Relaxed point defects in I2Zn5O12 (R3)

Each is one defect in a periodic cell, named by the atoms that it adds and removes. Nearby atoms may have rearranged, and its site needn't be the most stable one. Unless it was free, the lattice is the bulk crystal's, which may come from another functional.

O in place of one Zn atom (I8O49Zn19, charge -2, atomic moments summing to 1.7 μB), loosely relaxed in r2SCAN:
76
Lattice="-10.2631 0 0 -5.1315 -8.8881 0 -5.1315 -2.9627 8.8911" pbc="T T T"
I -15.345 -8.896 0.032
Zn -7.713 -7.443 0.599
O -10.999 -7.542 0.931
O -8.504 -5.667 0.923
O -13.774 -8.944 1.023
O -13.739 -5.759 1
O -11.303 -4.547 0.965
O -6.098 -4.468 0.998
O -8.396 -2.983 0.986
O -3.295 -3.024 1.021
O -6.039 -1.366 1
O -8.778 -9.033 1.093
O -5.813 -7.498 1.064
O -11.084 -1.338 1.059
Zn -12.759 -7.335 1.812
Zn -10.251 -3.097 1.753
Zn -5.124 -2.947 1.845
Zn -5.18 -5.954 2.279
Zn -7.786 -1.481 2.301
Zn -2.545 -1.451 2.337
O -8.964 -7.052 2.883
O -9.941 -6.3 2.882
O -12.065 -8.841 3.307
O -11.953 -3.151 3.305
O -6.814 -8.797 3.444
O -14.58 -7.54 3.373
O -12.322 -5.975 3.37
O -6.892 -5.751 3.377
O -4.242 -4.382 3.388
O -9.219 -4.076 3.384
O -6.762 -3.012 3.409
O -4.396 -1.706 3.356
O -9.598 -1.428 3.369
I -10.311 -8.961 4.195
I -12.861 -4.483 4.281
I -7.657 -4.38 4.317
I -15.441 -8.884 4.362
Zn -10.259 -2.973 4.833
Zn -12.85 -7.392 4.865
Zn -5.082 -2.981 4.928
Zn -7.711 -7.458 4.961
O -11.085 -10.15 5.44
O -8.529 -5.722 5.37
O -11.322 -4.553 5.394
O -16.172 -10.197 5.499
O -13.915 -8.906 5.463
O -10.988 -7.577 5.479
O -16.127 -7.545 5.49
O -13.472 -3.15 5.509
O -8.781 -8.995 5.555
O -13.646 -5.677 5.565
O -6.232 -4.455 5.6
O -8.38 -3.13 5.602
Zn -12.943 -10.27 6.492
Zn -10.268 -5.946 6.501
Zn -17.859 -10.286 6.62
Zn -15.427 -6.042 6.639
Zn -10.214 -8.919 7.228
Zn -12.911 -4.428 7.285
Zn -7.663 -4.374 7.382
O -9.408 -10.628 7.75
O -9.258 -7.289 7.743
O -11.946 -6.07 7.729
O -11.764 -2.912 7.688
O -12.096 -8.792 7.784
O -17.257 -8.731 7.804
O -14.319 -7.32 7.768
O -6.908 -6.105 7.751
O -9.579 -4.375 7.753
O -14.783 -4.346 7.786
O -14.481 -10.573 7.912
O -6.719 -2.763 7.924
Zn -15.412 -8.856 8.626
I -12.765 -7.32 8.828
I -7.766 -7.379 8.863
I -10.312 -3.058 8.859

O in place of one Zn atom (I8O49Zn19, charge -4), loosely relaxed in r2SCAN:
76
Lattice="-10.2631 0 0 -5.1315 -8.8881 0 -5.1315 -2.9627 8.8911" pbc="T T T"
I -12.731 -4.471 0.025
I -10.336 -8.727 0.112
I -7.774 -4.584 0.055
Zn -5.151 -3.05 0.244
O -6.159 -4.616 1.05
O -3.247 -3.053 1.002
O -11.116 -1.283 1.031
O -6.019 -1.326 0.982
O -13.815 -9.022 1.101
O -8.781 -8.857 1.131
O -5.752 -7.52 1.067
O -11.087 -7.39 1.112
O -8.596 -5.903 1.094
O -13.597 -5.759 1.052
O -11.171 -4.533 1.062
O -8.476 -3.202 1.089
Zn -10.305 -2.891 1.85
Zn -7.572 -7.452 1.851
Zn -12.935 -7.432 1.914
Zn -5.056 -5.839 2.27
Zn -7.652 -1.66 2.288
Zn -2.777 -1.455 2.302
Zn -10.271 -5.91 2.397
O -12.024 -2.989 3.214
O -11.971 -8.843 3.315
O -7.15 -8.748 3.326
O -6.888 -5.955 3.316
O -4.182 -4.308 3.318
O -9.4 -1.861 3.345
O -14.301 -7.234 3.365
O -12.076 -5.788 3.375
O -6.827 -3.218 3.383
O -4.543 -1.371 3.369
O -9.549 -7.499 3.464
O -9.263 -4.517 3.48
I -15.393 -8.922 4.146
I -12.856 -4.315 4.238
I -7.624 -4.584 4.345
I -10.412 -8.879 4.355
Zn -5.186 -2.942 4.611
Zn -7.718 -7.563 4.901
Zn -12.939 -7.317 4.918
Zn -10.112 -2.965 4.941
O -11.436 -4.282 5.368
O -13.621 -2.992 5.365
O -16.225 -10.17 5.46
O -11.152 -10.228 5.465
O -13.907 -9.011 5.452
O -16.05 -7.589 5.468
O -8.262 -5.826 5.541
O -6.076 -4.536 5.468
O -8.937 -8.945 5.607
O -11.137 -7.672 5.559
O -13.558 -5.574 5.577
O -8.29 -3.273 5.626
Zn -18.013 -10.411 6.555
Zn -12.818 -10.4 6.607
Zn -15.309 -5.913 6.602
O -10.189 -4.789 7.025
Zn -15.425 -8.904 7.101
Zn -12.506 -4.571 7.23
Zn -10.275 -8.768 7.347
Zn -7.577 -4.526 7.262
O -14.581 -10.541 7.807
O -9.397 -10.531 7.817
O -17.261 -8.792 7.769
O -14.36 -7.403 7.771
O -6.719 -6.165 7.827
O -14.558 -4.324 7.797
O -6.605 -2.902 7.793
O -11.802 -2.809 7.819
O -12.17 -8.918 7.865
O -9.161 -7.28 7.89
O -11.989 -6.299 7.927
O -9.367 -4.302 8.089
I -15.326 -2.985 8.879

O in place of one Zn atom (I8O49Zn19, charge +1, atomic moments summing to 0.9 μB), loosely relaxed in r2SCAN:
76
Lattice="-10.2631 0 0 -5.1315 -8.8881 0 -5.1315 -2.9627 8.8911" pbc="T T T"
I -7.605 -4.486 0.003
Zn -10.263 -2.985 0.608
O -8.681 -9.058 0.936
O -13.719 -5.824 0.946
O -3.306 -2.998 0.934
O -6.075 -1.299 0.938
O -13.819 -8.986 1.022
O -10.937 -7.464 1.032
O -5.876 -7.452 1.018
O -6.041 -4.524 1.008
O -8.328 -3.009 0.995
O -11.205 -1.276 1.012
O -8.481 -5.758 1.088
O -11.332 -4.543 1.09
Zn -7.744 -7.492 1.714
Zn -12.792 -7.413 1.732
Zn -5.146 -2.909 1.892
Zn -5.145 -5.965 2.238
Zn -10.222 -5.861 2.233
Zn -2.498 -1.524 2.433
Zn -7.828 -1.48 2.476
O -4.136 -4.478 3.179
O -6.775 -8.724 3.343
O -14.506 -7.564 3.332
O -9.301 -7.542 3.321
O -12.062 -5.983 3.295
O -6.842 -3.058 3.27
O -4.397 -1.435 3.256
O -11.87 -8.783 3.35
O -6.886 -5.786 3.438
O -9.351 -4.367 3.372
O -9.625 -1.417 3.366
O -12.115 -3.101 3.46
I -12.889 -4.608 4.226
I -15.425 -8.857 4.317
I -10.211 -8.927 4.276
I -7.743 -4.347 4.255
Zn -10.369 -2.956 4.672
Zn -12.745 -7.541 4.902
Zn -7.724 -7.341 4.875
O -5.022 -3.213 5.105
O -8.705 -8.986 5.433
O -10.851 -7.511 5.443
O -13.669 -5.872 5.358
O -8.41 -3.023 5.371
O -16.242 -10.136 5.474
O -11.059 -10.013 5.546
O -13.961 -8.935 5.547
O -16.108 -7.533 5.511
O -11.491 -4.455 5.472
O -5.84 -4.285 5.523
O -8.294 -5.582 5.557
O -14.007 -3.301 5.57
Zn -15.283 -5.938 6.543
Zn -12.822 -10.462 6.572
Zn -10.281 -5.818 6.586
Zn -17.954 -10.325 6.659
Zn -15.353 -8.865 7.347
Zn -10.271 -8.864 7.276
O -9.168 -7.301 7.675
O -11.988 -6.173 7.736
O -9.614 -4.273 7.708
O -9.408 -10.571 7.78
O -14.521 -10.547 7.786
O -17.248 -8.783 7.775
O -12.162 -8.807 7.763
O -6.65 -2.893 7.756
O -11.83 -2.831 7.758
O -14.389 -7.273 7.919
O -6.739 -6.126 7.878
O -14.711 -4.407 7.933
Zn -12.774 -4.466 8.325
Zn -7.753 -4.468 8.265
I -15.419 -11.804 8.837
I -10.284 -11.791 8.878
I -7.728 -7.456 8.865

O in place of one Zn atom (I8O49Zn19, charge -1, atomic moments summing to 0.9 μB), loosely relaxed in r2SCAN:
76
Lattice="-10.2631 0 0 -5.1315 -8.8881 0 -5.1315 -2.9627 8.8911" pbc="T T T"
I -10.173 -0.045 0.007
Zn -7.707 -7.451 0.577
O -11.001 -7.547 0.917
O -13.791 -5.714 0.926
O -8.515 -5.694 0.942
O -8.75 -9.057 1.022
O -13.74 -8.936 1.035
O -5.76 -7.43 0.988
O -11.307 -4.526 0.971
O -6.08 -4.518 0.951
O -8.384 -2.991 1
O -3.285 -2.986 1.004
O -6.032 -1.382 0.985
O -11.03 -1.333 1.068
Zn -12.772 -7.264 1.717
Zn -10.232 -3.093 1.803
Zn -5.116 -2.963 1.788
Zn -7.72 -1.458 2.3
Zn -2.526 -1.396 2.292
Zn -5.215 -5.975 2.48
O -9.958 -6.558 2.951
O -9.262 -7.635 3.209
O -11.865 -8.83 3.33
O -14.517 -7.544 3.338
O -12.378 -5.898 3.292
O -7.012 -5.803 3.333
O -4.288 -4.28 3.348
O -11.977 -3.089 3.289
O -6.718 -8.801 3.356
O -9.298 -4.102 3.392
O -6.777 -3.041 3.376
O -4.431 -1.5 3.368
O -9.514 -1.434 3.381
I -12.879 -4.422 4.251
I -7.721 -4.382 4.299
I -10.325 -9.009 4.4
I -15.397 -8.898 4.351
Zn -7.661 -7.38 4.699
Zn -12.857 -7.331 4.761
Zn -10.272 -2.976 4.892
Zn -5.128 -3.026 4.933
O -13.866 -8.873 5.444
O -8.751 -8.917 5.413
O -10.985 -7.552 5.372
O -16.122 -7.534 5.422
O -8.546 -5.714 5.383
O -11.363 -4.552 5.388
O -16.173 -10.179 5.487
O -11.103 -10.23 5.524
O -13.681 -5.645 5.502
O -6.258 -4.501 5.54
O -13.505 -3.096 5.475
O -8.381 -3.113 5.596
Zn -12.91 -10.236 6.496
Zn -10.258 -6.001 6.511
Zn -17.904 -10.226 6.611
Zn -15.426 -6.056 6.598
Zn -12.865 -4.427 7.228
Zn -7.685 -4.349 7.321
O -9.225 -7.294 7.71
O -11.968 -6.099 7.702
O -6.869 -6.049 7.744
O -9.598 -4.388 7.716
O -11.767 -2.891 7.67
O -9.386 -10.609 7.762
O -12.103 -8.779 7.78
O -17.241 -8.708 7.791
O -14.361 -7.325 7.774
O -14.735 -4.354 7.757
O -14.471 -10.577 7.893
O -6.686 -2.791 7.929
Zn -10.207 -8.898 8.298
Zn -15.412 -8.882 8.663
I -12.813 -7.323 8.819
I -7.72 -7.313 8.821
I -10.308 -3.067 8.827

O in place of one Zn atom (I8O49Zn19, charge -3, atomic moments summing to 0.9 μB), loosely relaxed in r2SCAN:
76
Lattice="-10.2631 0 0 -5.1315 -8.8881 0 -5.1315 -2.9627 8.8911" pbc="T T T"
I -5.132 -8.882 0.008
O -10.985 -7.551 0.923
O -8.543 -5.624 0.934
O -8.754 -9.076 0.994
O -13.823 -8.919 1.015
O -13.727 -5.763 1.002
O -11.307 -4.537 0.969
O -6.107 -4.451 0.997
O -8.399 -2.965 0.976
O -3.304 -3.035 1.015
O -11.104 -1.336 1.046
O -6.038 -1.345 0.973
O -5.851 -7.475 1.056
Zn -7.768 -7.382 1.215
Zn -12.741 -7.346 1.817
Zn -10.244 -3.092 1.755
Zn -5.134 -2.92 1.831
Zn -5.133 -5.938 2.263
Zn -7.787 -1.457 2.27
Zn -2.57 -1.48 2.329
O -8.692 -7.275 2.992
O -9.85 -6.592 2.986
O -12.11 -8.809 3.287
O -11.945 -3.15 3.299
O -4.399 -1.691 3.317
O -6.753 -8.862 3.387
O -14.575 -7.537 3.378
O -12.301 -5.964 3.377
O -6.827 -5.705 3.359
O -4.226 -4.37 3.378
O -9.225 -4.129 3.379
O -6.774 -2.987 3.387
O -9.567 -1.45 3.369
I -10.346 -8.91 4.194
I -12.853 -4.473 4.278
I -7.646 -4.37 4.3
I -15.427 -8.903 4.358
Zn -10.228 -2.985 4.82
Zn -7.753 -7.467 4.852
Zn -12.872 -7.38 4.861
Zn -5.077 -2.946 4.897
O -11.116 -10.134 5.409
O -8.475 -5.697 5.403
O -11.327 -4.536 5.402
O -16.176 -10.217 5.475
O -13.917 -8.916 5.475
O -16.163 -7.561 5.455
O -11.031 -7.583 5.541
O -13.475 -3.135 5.492
O -8.79 -8.991 5.569
O -13.654 -5.665 5.56
O -6.207 -4.432 5.571
O -8.361 -3.111 5.584
Zn -10.268 -5.945 6.465
Zn -17.865 -10.271 6.608
Zn -12.94 -10.269 6.595
Zn -15.449 -6.045 6.611
Zn -10.231 -8.891 7.213
Zn -12.928 -4.427 7.297
Zn -7.683 -4.372 7.349
O -9.254 -7.279 7.747
O -11.951 -6.059 7.729
O -9.607 -4.378 7.699
O -11.801 -2.903 7.681
O -14.557 -10.566 7.845
O -9.435 -10.602 7.754
O -12.103 -8.761 7.787
O -17.25 -8.733 7.812
O -14.333 -7.305 7.765
O -6.903 -6.096 7.754
O -14.792 -4.338 7.78
O -6.709 -2.781 7.866
Zn -15.396 -8.866 8.67
I -12.773 -7.316 8.82
I -10.308 -3.044 8.812
I -7.758 -7.378 8.857

O in place of one I atom (I7O49Zn20, charge +1, atomic moments summing to 3.4 μB), loosely relaxed in r2SCAN:
76
Lattice="-10.2631 0 0 -5.1315 -8.8881 0 -5.1315 -2.9627 8.8911" pbc="T T T"
I -12.759 -4.389 0.045
I -7.754 -4.486 0.054
I -10.272 -0.033 0.099
Zn -5.139 -2.952 0.413
Zn -12.846 -7.378 0.535
O -8.685 -8.956 0.962
O -8.406 -3.027 1.043
O -5.95 -1.27 1.032
O -13.82 -8.992 1.103
O -10.966 -7.483 1.068
O -5.777 -7.471 1.133
O -8.598 -5.774 1.115
O -13.662 -5.69 1.075
O -11.232 -4.494 1.107
O -6.176 -4.496 1.069
O -3.254 -3.003 1.053
O -11.096 -1.317 1.179
Zn -7.683 -7.401 1.709
Zn -10.217 -2.975 1.818
Zn -5.111 -5.741 2.199
Zn -10.357 -5.976 2.319
Zn -2.691 -1.526 2.308
Zn -7.51 -1.422 2.279
O -7.257 -8.687 3.209
O -14.521 -7.985 3.447
O -9.42 -7.506 3.438
O -6.923 -5.856 3.386
O -4.127 -4.402 3.383
O -9.357 -4.303 3.416
O -6.874 -3.066 3.397
O -4.411 -1.411 3.437
O -11.854 -8.827 3.491
O -12.06 -5.907 3.462
O -11.914 -3.058 3.452
O -9.306 -1.395 3.492
O -15.205 -9.089 3.584
I -7.713 -4.434 4.333
I -10.242 -8.875 4.408
I -12.812 -4.471 4.36
Zn -5.154 -2.969 4.554
Zn -12.878 -7.503 4.742
Zn -7.489 -7.465 4.784
Zn -10.268 -2.808 4.885
O -13.58 -5.778 5.516
O -8.435 -5.75 5.494
O -6.215 -4.404 5.511
O -13.623 -3.206 5.524
O -10.927 -10.186 5.61
O -8.745 -8.849 5.596
O -11.003 -7.608 5.608
O -11.361 -4.409 5.61
O -8.434 -3.167 5.584
O -16.285 -10.182 5.751
O -13.69 -8.932 5.844
O -16.137 -7.361 5.826
Zn -10.256 -5.92 6.31
Zn -18.123 -10.439 6.436
Zn -12.702 -10.44 6.639
Zn -15.337 -5.75 6.608
Zn -15.404 -8.855 7.041
Zn -10.246 -8.838 7.446
Zn -7.75 -4.438 7.385
Zn -12.777 -4.462 7.463
O -14.585 -10.578 7.717
O -14.375 -7.325 7.828
O -6.814 -6.093 7.82
O -9.662 -4.388 7.823
O -9.348 -10.545 7.934
O -17.277 -8.797 7.907
O -12.145 -8.837 7.913
O -9.237 -7.21 7.885
O -11.929 -6.16 7.878
O -14.692 -4.339 7.866
O -6.653 -2.883 7.891
O -11.873 -2.786 7.887
I -15.38 -11.784 8.888

O in place of one I atom (I7O49Zn20, charge +3), loosely relaxed in r2SCAN:
76
Lattice="-10.2631 0 0 -5.1315 -8.8881 0 -5.1315 -2.9627 8.8911" pbc="T T T"
I -10.253 -8.792 0.011
I -0.037 -0.023 0.048
I -7.768 -4.502 0.07
I -12.764 -4.371 0.084
Zn -5.15 -2.933 0.372
Zn -12.859 -7.357 0.476
O -13.837 -8.993 1.04
O -8.682 -8.913 0.971
O -5.95 -1.265 1.034
O -10.991 -7.466 1.083
O -5.807 -7.458 1.096
O -13.68 -5.69 1.094
O -6.185 -4.465 1.093
O -8.426 -3.029 1.051
O -3.274 -2.983 1.102
O -11.122 -1.32 1.099
O -8.575 -5.803 1.155
O -11.264 -4.496 1.178
Zn -10.237 -2.961 1.802
Zn -7.7 -7.408 1.852
Zn -5.132 -5.709 2.213
Zn -10.39 -5.967 2.342
Zn -2.657 -1.517 2.344
Zn -7.482 -1.444 2.279
O -7.119 -8.736 3.134
O -14.446 -8.051 3.311
O -9.396 -1.414 3.347
O -9.446 -7.462 3.428
O -6.901 -5.928 3.404
O -9.353 -4.375 3.402
O -4.136 -4.386 3.412
O -6.878 -3.101 3.412
O -4.386 -1.413 3.44
O -11.859 -8.818 3.482
O -12.086 -5.941 3.53
O -11.899 -3.067 3.493
O -15.147 -9.087 3.615
I -7.74 -4.477 4.334
I -10.226 -8.85 4.375
I -12.817 -4.467 4.398
Zn -5.165 -2.969 4.551
Zn -7.266 -7.676 4.758
Zn -12.906 -7.538 4.808
Zn -10.32 -2.716 5.025
O -8.393 -5.775 5.546
O -6.205 -4.442 5.499
O -13.634 -3.176 5.539
O -10.936 -10.187 5.577
O -8.734 -8.826 5.577
O -11.001 -7.626 5.638
O -13.603 -5.777 5.561
O -8.461 -3.173 5.571
O -16.368 -10.04 5.672
O -11.379 -4.398 5.664
O -13.695 -9.013 5.762
O -15.962 -7.4 5.786
Zn -10.237 -5.912 6.239
Zn -18.083 -10.422 6.426
Zn -15.404 -5.801 6.648
Zn -12.696 -10.371 6.654
Zn -15.357 -8.877 6.866
Zn -7.775 -4.439 7.334
Zn -10.229 -8.787 7.414
Zn -12.78 -4.469 7.491
O -14.591 -10.515 7.739
O -9.669 -4.351 7.838
O -14.709 -4.339 7.817
O -6.669 -2.873 7.818
O -9.362 -10.521 7.896
O -17.283 -8.767 7.934
O -14.418 -7.382 7.883
O -9.241 -7.164 7.919
O -11.957 -6.183 7.879
O -6.803 -6.036 7.915
O -11.892 -2.765 7.909
O -12.11 -8.861 7.972

O in place of one I atom (I7O49Zn20, charge -1, atomic moments summing to 3.5 μB), loosely relaxed in r2SCAN:
76
Lattice="-10.2631 0 0 -5.1315 -8.8881 0 -5.1315 -2.9627 8.8911" pbc="T T T"
I -10.252 -8.822 0.001
I -7.783 -4.485 0.056
I -12.758 -4.365 0.074
I -10.263 -0.029 0.078
Zn -5.161 -2.957 0.408
Zn -12.842 -7.361 0.47
O -13.8 -9.009 1.043
O -8.686 -8.957 0.966
O -10.979 -7.481 1.071
O -5.752 -7.459 1.11
O -8.592 -5.789 1.131
O -13.667 -5.694 1.081
O -6.195 -4.5 1.082
O -8.416 -3.03 1.071
O -3.294 -3.019 1.112
O -11.119 -1.297 1.145
O -5.947 -1.27 1.051
O -11.246 -4.465 1.159
Zn -7.652 -7.4 1.676
Zn -10.221 -2.932 1.868
Zn -5.106 -5.725 2.235
Zn -10.346 -5.974 2.323
Zn -7.501 -1.455 2.308
Zn -2.722 -1.536 2.347
O -7.323 -8.664 3.181
O -15.195 -9.066 3.347
O -14.462 -7.978 3.348
O -9.458 -7.533 3.414
O -6.878 -5.881 3.389
O -9.329 -4.372 3.404
O -4.117 -4.408 3.441
O -6.87 -3.095 3.45
O -9.332 -1.426 3.373
O -11.88 -8.832 3.497
O -12.046 -5.882 3.467
O -11.915 -3.031 3.467
O -4.43 -1.423 3.475
I -7.717 -4.488 4.347
I -10.272 -8.865 4.41
I -12.772 -4.461 4.388
Zn -5.155 -2.982 4.641
Zn -12.979 -7.547 4.834
Zn -7.34 -7.596 4.855
Zn -10.26 -2.638 4.995
O -8.416 -5.837 5.482
O -10.963 -10.171 5.634
O -16.373 -10.006 5.59
O -8.787 -8.827 5.62
O -11.045 -7.587 5.606
O -13.531 -5.756 5.571
O -6.231 -4.457 5.559
O -11.305 -4.375 5.607
O -13.59 -3.19 5.555
O -8.461 -3.225 5.604
O -15.917 -7.398 5.677
O -13.722 -9.054 5.779
Zn -10.23 -5.917 6.281
Zn -18.053 -10.412 6.401
Zn -12.715 -10.416 6.686
Zn -15.391 -5.836 6.664
Zn -15.399 -8.87 6.864
Zn -10.234 -8.833 7.448
Zn -7.748 -4.405 7.373
Zn -12.812 -4.47 7.455
O -14.6 -10.567 7.742
O -9.66 -4.395 7.837
O -14.725 -4.337 7.831
O -9.328 -10.543 7.904
O -12.131 -8.829 7.919
O -17.271 -8.743 7.915
O -14.393 -7.345 7.857
O -9.253 -7.19 7.905
O -11.942 -6.15 7.893
O -6.834 -6.032 7.902
O -6.649 -2.854 7.884
O -11.878 -2.802 7.893

O in place of one I atom (I7O49Zn20, charge -3, atomic moments summing to 1.8 μB), loosely relaxed in r2SCAN:
76
Lattice="-10.2631 0 0 -5.1315 -8.8881 0 -5.1315 -2.9627 8.8911" pbc="T T T"
I -7.759 -4.567 0.016
I -12.769 -4.399 0.032
I -10.281 -0.035 0.069
Zn -5.162 -2.975 0.422
O -8.79 -8.907 0.958
O -5.799 -7.486 1.047
O -11.082 -7.429 1.003
O -13.674 -5.693 1.02
O -6.168 -4.602 1.032
O -8.432 -3.12 1.026
O -5.997 -1.293 1.037
O -13.83 -9.07 1.067
O -8.577 -5.877 1.06
O -11.227 -4.487 1.096
O -3.286 -3.024 1.087
O -11.102 -1.35 1.1
Zn -12.927 -7.431 1.712
Zn -7.665 -7.446 1.874
Zn -10.245 -2.945 1.884
Zn -10.301 -5.931 2.28
Zn -7.521 -1.579 2.299
Zn -2.728 -1.512 2.312
Zn -5.117 -5.801 2.382
O -7.142 -8.807 3.067
O -14.189 -7.157 3.187
O -11.908 -8.797 3.354
O -9.543 -7.45 3.369
O -6.938 -5.882 3.371
O -12.021 -5.768 3.45
O -9.323 -4.393 3.371
O -4.103 -4.301 3.416
O -6.856 -3.153 3.412
O -11.89 -3.003 3.428
O -4.485 -1.363 3.421
O -9.238 -1.657 3.486
O -14.645 -9.296 4.056
I -10.318 -8.799 4.349
I -7.735 -4.519 4.352
I -12.781 -4.361 4.381
Zn -5.168 -2.92 4.629
Zn -7.035 -8.259 4.825
Zn -13.075 -7.38 4.802
Zn -10.326 -2.633 5.12
O -13.836 -9.157 5.267
O -11.051 -10.125 5.536
O -11.156 -7.539 5.519
O -6.225 -4.421 5.514
O -13.583 -3.078 5.504
O -8.867 -8.792 5.582
O -15.884 -7.376 5.644
O -8.439 -5.756 5.555
O -13.526 -5.623 5.62
O -11.298 -4.347 5.584
O -8.46 -3.19 5.598
O -16.52 -10.037 5.678
Zn -10.252 -5.944 6.26
Zn -12.757 -10.457 6.614
Zn -15.479 -5.811 6.625
Zn -18.071 -10.426 6.715
Zn -15.443 -8.866 6.887
Zn -7.807 -4.431 7.358
Zn -10.224 -8.858 7.457
Zn -12.845 -4.555 7.454
O -14.647 -10.571 7.677
O -12.15 -8.866 7.79
O -17.295 -8.678 7.794
O -14.328 -7.41 7.754
O -14.733 -4.352 7.814
O -9.697 -4.392 7.842
O -9.425 -10.588 7.853
O -9.287 -7.183 7.883
O -11.917 -6.2 7.889
O -6.849 -6.023 7.906
O -11.898 -2.907 7.853
O -6.68 -2.908 7.857
I -15.466 -11.77 8.868

O in place of one I atom (I7O49Zn20, charge -5), loosely relaxed in r2SCAN:
76
Lattice="-10.2631 0 0 -5.1315 -8.8881 0 -5.1315 -2.9627 8.8911" pbc="T T T"
I -12.817 -4.487 0.005
Zn -13.911 -7.676 0.812
Zn -9.957 -1.962 0.834
O -10.948 -7.45 0.934
Zn -6.954 -8.177 1.048
O -5.539 -7.028 1.042
O -8.578 -5.796 0.959
O -11.215 -4.547 0.963
O -6.145 -4.459 1.007
O -3.316 -3.1 1.038
O -5.891 -1.329 1.024
O -8.465 -0.59 0.98
O -8.721 -8.961 1.065
O -13.617 -5.742 1.098
O -8.425 -3.135 1.12
O -1.38 -1.261 1.077
Zn -5.132 -2.97 1.8
Zn -10.249 -5.894 2.372
Zn -5.18 -5.862 2.531
Zn -7.611 -1.447 2.468
Zn -2.575 -1.605 2.55
O -6.7 -8.75 3.333
O -14.508 -7.6 3.336
O -9.423 -7.55 3.348
O -9.59 -1.41 3.344
O -11.785 -8.829 3.395
O -12.08 -5.839 3.371
O -6.985 -5.779 3.401
O -9.275 -4.361 3.384
O -4.199 -4.334 3.434
O -12.005 -3.161 3.441
O -6.779 -3.057 3.413
O -4.394 -1.486 3.429
I -15.395 -8.887 4.364
I -10.225 -8.863 4.408
I -12.821 -4.501 4.437
I -7.724 -4.406 4.419
Zn -12.782 -7.432 4.546
Zn -7.712 -7.34 4.563
Zn -10.294 -2.99 4.601
Zn -5.115 -2.959 5.033
O -16.202 -10.195 5.435
O -13.867 -8.908 5.44
O -8.663 -8.89 5.404
O -16.149 -7.541 5.429
O -13.634 -5.84 5.421
O -8.465 -3.034 5.437
O -11.026 -10.132 5.541
O -10.971 -7.526 5.484
O -8.517 -5.728 5.485
O -11.286 -4.522 5.51
O -6.237 -4.467 5.549
O -13.522 -3.191 5.596
Zn -17.869 -10.288 6.544
Zn -12.897 -10.284 6.52
Zn -15.427 -6.082 6.532
Zn -10.256 -5.929 6.677
O -5.293 -2.932 7.642
O -9.132 -10.394 7.724
O -12.162 -8.702 7.74
O -14.849 -4.727 7.739
O -11.705 -2.898 7.728
O -14.516 -10.579 7.757
O -17.225 -8.762 7.763
O -14.364 -7.37 7.766
O -9.248 -7.377 7.824
O -6.922 -6.177 7.762
O -12.055 -6.043 7.823
O -9.465 -4.324 7.804
O -6.723 -2.664 7.753
Zn -12.992 -4.295 8.067
Zn -10.331 -8.975 8.205
Zn -7.576 -4.456 8.318
Zn -15.376 -8.919 8.433
I -15.36 -11.844 8.876
I -12.865 -7.388 8.89

O in place of one I atom (I7O49Zn20, charge -2, atomic moments summing to 2.6 μB), loosely relaxed in r2SCAN:
76
Lattice="-10.2631 0 0 -5.1315 -8.8881 0 -5.1315 -2.9627 8.8911" pbc="T T T"
I -15.398 -8.896 0.079
I -7.765 -4.482 0.07
I -12.747 -4.354 0.064
Zn -5.155 -2.944 0.425
Zn -12.845 -7.348 0.463
O -13.802 -8.991 1.039
O -8.701 -8.948 0.965
O -10.99 -7.474 1.067
O -5.751 -7.454 1.127
O -8.585 -5.786 1.142
O -13.658 -5.679 1.083
O -6.188 -4.46 1.128
O -8.408 -3.026 1.077
O -3.288 -3.01 1.115
O -11.124 -1.286 1.122
O -5.95 -1.261 1.065
O -11.237 -4.447 1.158
Zn -7.664 -7.397 1.726
Zn -10.211 -2.916 1.889
Zn -5.115 -5.712 2.22
Zn -10.356 -5.965 2.317
Zn -7.499 -1.462 2.326
Zn -2.731 -1.548 2.362
O -7.339 -8.692 3.166
O -15.203 -9.105 3.333
O -14.465 -8.049 3.335
O -9.339 -1.506 3.322
O -9.479 -7.508 3.398
O -6.88 -5.909 3.408
O -9.326 -4.396 3.414
O -4.126 -4.432 3.436
O -11.937 -3.053 3.449
O -11.886 -8.825 3.507
O -12.052 -5.897 3.474
O -6.874 -3.115 3.461
O -4.45 -1.412 3.466
I -10.275 -8.849 4.402
I -12.779 -4.47 4.379
I -7.72 -4.512 4.359
Zn -5.171 -2.986 4.626
Zn -7.236 -7.74 4.863
Zn -13.007 -7.577 4.923
Zn -10.259 -2.567 5.031
O -8.409 -5.844 5.505
O -13.626 -3.223 5.537
O -10.937 -10.162 5.628
O -16.483 -10.024 5.559
O -8.795 -8.808 5.605
O -11.03 -7.579 5.617
O -13.514 -5.756 5.581
O -6.239 -4.456 5.567
O -11.315 -4.367 5.601
O -8.462 -3.229 5.603
O -13.766 -9.104 5.703
O -15.867 -7.357 5.685
Zn -10.228 -5.893 6.26
Zn -18.093 -10.449 6.384
Zn -12.713 -10.338 6.669
Zn -15.379 -5.825 6.688
Zn -15.385 -8.899 6.766
Zn -10.219 -8.802 7.424
Zn -7.744 -4.377 7.362
Zn -12.807 -4.493 7.453
O -14.611 -10.563 7.725
O -9.656 -4.388 7.843
O -14.718 -4.314 7.827
O -9.332 -10.523 7.903
O -17.258 -8.725 7.911
O -14.351 -7.349 7.858
O -9.235 -7.173 7.911
O -11.914 -6.147 7.909
O -6.824 -6.005 7.912
O -11.884 -2.822 7.905
O -6.646 -2.817 7.868
O -12.079 -8.82 7.986
I -15.392 -11.778 8.884
